Relaxed crystal structures

RbLuMnTe3 (Cmcm), relaxed in r2SCAN+rVV10:
{"group": "Cmcm", "cell": {"a": 4.353, "b": 15.991, "c": 11.488}, "sites": [["Rb", "4c", 0, 0.2527, 0.25], ["Lu", "4a", 0, 0, 0], ["Mn", "4c", 0, 0.5388, 0.25], ["Te", "4c", 0, 0.9355, 0.25], ["Te", "8f", 0, 0.3726, 0.5519]]}

LiEuScTe3 (Cmcm), relaxed in r2SCAN+rVV10:
{"group": "Cmcm", "cell": {"a": 4.298, "b": 14.142, "c": 10.874}, "sites": [["Eu", "4c", 0, 0.2445, 0.25], ["Sc", "4a", 0, 0, 0], ["Li", "4c", 0, 0.5249, 0.25], ["Te", "4c", 0, 0.9173, 0.25], ["Te", "8f", 0, 0.3613, 0.5545]]}

SrLuAgTe3 (Cmcm), relaxed in PBEsol:
{"group": "Cmcm", "cell": {"a": 4.323, "b": 14.442, "c": 11.105}, "sites": [["Sr", "4c", 0, 0.2379, 0.25], ["Lu", "4a", 0, 0, 0], ["Ag", "4c", 0, 0.5305, 0.25], ["Te", "4c", 0, 0.9116, 0.25], ["Te", "8f", 0, 0.3572, 0.5503]]}

BaLaCuTe3 (Cmcm), relaxed in r2SCAN+rVV10:
{"group": "Cmcm", "cell": {"a": 4.522, "b": 14.798, "c": 11.863}, "sites": [["Ba", "4c", 0, 0.253, 0.25], ["La", "4a", 0, 0, 0], ["Cu", "4c", 0, 0.534, 0.25], ["Te", "4c", 0, 0.9306, 0.25], ["Te", "8f", 0, 0.358, 0.572]]}

EuLuAgTe3 (Cmcm), relaxed in r2SCAN+rVV10:
{"group": "Cmcm", "cell": {"a": 4.337, "b": 14.429, "c": 11.163}, "sites": [["Eu", "4c", 0, 0.2376, 0.25], ["Lu", "4a", 0, 0, 0], ["Ag", "4c", 0, 0.5288, 0.25], ["Te", "4c", 0, 0.9087, 0.25], ["Te", "8f", 0, 0.3567, 0.5524]]}

EuCuScTe3 (Cmcm), relaxed in HSE06:
{"group": "Cmcm", "cell": {"a": 4.243, "b": 14.292, "c": 10.932}, "sites": [["Eu", "4c", 0, 0.2419, 0.25], ["Sc", "4a", 0, 0, 0], ["Cu", "4c", 0, 0.5293, 0.25], ["Te", "4c", 0, 0.921, 0.25], ["Te", "8f", 0, 0.3632, 0.5554]]}
